Relaxed structures: FrK2As

In FrK2As, one K atom in 16 was replaced by Cs or Ba. All runs used one cell of 32 atoms, in which the atoms and the lattice relaxed.

FrK2As (Fm-3m), relaxed in B3LYP (VASP):
{"group": "Fm-3m", "cell": {"a": 8.559}, "sites": [["As", "4b", 0, 0, 0.5], ["Fr", "4a", 0, 0, 0], ["K", "8c", 0.25, 0.25, 0.25]]}

Cs substituting for K in FrK2As (Fm-3m), 1 in 16, relaxed in r2SCAN (our DFT code):
{"group": "F-43m", "cell": {"a": 16.839}, "sites": [["As", "16e", 0.1259, 0.1259, 0.3741], ["As", "16e", 0.1282, 0.1282, 0.8718], ["Cs", "4a", 0, 0, 0], ["Fr", "16e", 0.1257, 0.1257, 0.6257], ["Fr", "16e", 0.1287, 0.1287, 0.1287], ["K", "4b", 0, 0, 0.5], ["K", "4c", 0.25, 0.25, 0.25], ["K", "4d", 0.25, 0.25, 0.75], ["K", "24f", 0, 0, 0.25], ["K", "24g", 0.0028, 0.25, 0.75]]}

Cs substituting for K in FrK2As (Fm-3m), 1 in 16, relaxed in PBEsol (our DFT code):
{"group": "F-43m", "cell": {"a": 16.672}, "sites": [["As", "16e", 0.1259, 0.1259, 0.3741], ["As", "16e", 0.1279, 0.1279, 0.8721], ["Cs", "4a", 0, 0, 0], ["Fr", "16e", 0.1259, 0.1259, 0.6259], ["Fr", "16e", 0.1281, 0.1281, 0.1281], ["K", "4b", 0, 0, 0.5], ["K", "4c", 0.25, 0.25, 0.25], ["K", "4d", 0.25, 0.25, 0.75], ["K", "24f", 0, 0, 0.2505], ["K", "24g", 0.0023, 0.25, 0.75]]}

Cs substituting for K in FrK2As (Fm-3m), 1 in 16, relaxed in HSE06 (our DFT code):
{"group": "F-43m", "cell": {"a": 16.922}, "sites": [["As", "16e", 0.1259, 0.1259, 0.3741], ["As", "16e", 0.1279, 0.1279, 0.8721], ["Cs", "4a", 0, 0, 0], ["Fr", "16e", 0.1256, 0.1256, 0.6256], ["Fr", "16e", 0.1287, 0.1287, 0.1287], ["K", "4b", 0, 0, 0.5], ["K", "4c", 0.25, 0.25, 0.25], ["K", "4d", 0.25, 0.25, 0.75], ["K", "24f", 0, 0, 0.2499], ["K", "24g", 0.003, 0.25, 0.75]]}

Cs substituting for K in FrK2As (Fm-3m), 1 in 16, relaxed in B3LYP (VASP):
{"group": "F-43m", "cell": {"a": 17.215}, "sites": [["As", "16e", 0.126, 0.126, 0.374], ["As", "16e", 0.1282, 0.1282, 0.8718], ["Cs", "4a", 0, 0, 0], ["Fr", "16e", 0.1253, 0.1253, 0.6253], ["Fr", "16e", 0.1293, 0.1293, 0.1293], ["K", "4b", 0, 0, 0.5], ["K", "4c", 0.25, 0.25, 0.25], ["K", "4d", 0.25, 0.25, 0.75], ["K", "24f", 0, 0, 0.2494], ["K", "24g", 0.0038, 0.25, 0.75]]}

Ba substituting for K in FrK2As (Fm-3m), 1 in 16, relaxed in r2SCAN (our DFT code) (doubtful: the k-mesh, or the interpolation on it, may be too coarse):
{"group": "F-43m", "cell": {"a": 16.815}, "sites": [["As", "16e", 0.1193, 0.1193, 0.8807], ["As", "16e", 0.1246, 0.1246, 0.3754], ["Ba", "4a", 0, 0, 0], ["Fr", "16e", 0.1224, 0.1224, 0.6224], ["Fr", "16e", 0.1291, 0.1291, 0.1291], ["K", "4b", 0, 0, 0.5], ["K", "4c", 0.25, 0.25, 0.25], ["K", "4d", 0.25, 0.25, 0.75], ["K", "24f", 0, 0, 0.2497], ["K", "24g", 0.0014, 0.25, 0.75]]}

Ba substituting for K in FrK2As (Fm-3m), 1 in 16, relaxed in PBEsol (our DFT code) (doubtful: the k-mesh, or the interpolation on it, may be too coarse):
{"group": "F-43m", "cell": {"a": 16.649}, "sites": [["As", "16e", 0.1188, 0.1188, 0.8812], ["As", "16e", 0.1246, 0.1246, 0.3754], ["Ba", "4a", 0, 0, 0], ["Fr", "16e", 0.1226, 0.1226, 0.6226], ["Fr", "16e", 0.1283, 0.1283, 0.1283], ["K", "4b", 0, 0, 0.5], ["K", "4c", 0.25, 0.25, 0.25], ["K", "4d", 0.25, 0.25, 0.75], ["K", "24f", 0, 0, 0.2502], ["K", "24g", 0, 0.25, 0.25]]}

Ba substituting for K in FrK2As (Fm-3m), 1 in 16, relaxed in HSE06 (our DFT code) (doubtful: the k-mesh, or the interpolation on it, may be too coarse):
{"group": "F-43m", "cell": {"a": 16.898}, "sites": [["As", "16e", 0.1187, 0.1187, 0.8813], ["As", "16e", 0.1246, 0.1246, 0.3754], ["Ba", "4a", 0, 0, 0], ["Fr", "16e", 0.1219, 0.1219, 0.6219], ["Fr", "16e", 0.1295, 0.1295, 0.1295], ["K", "4b", 0, 0, 0.5], ["K", "4c", 0.25, 0.25, 0.25], ["K", "4d", 0.25, 0.25, 0.75], ["K", "24f", 0, 0, 0.2491], ["K", "24g", 0.0018, 0.25, 0.75]]}
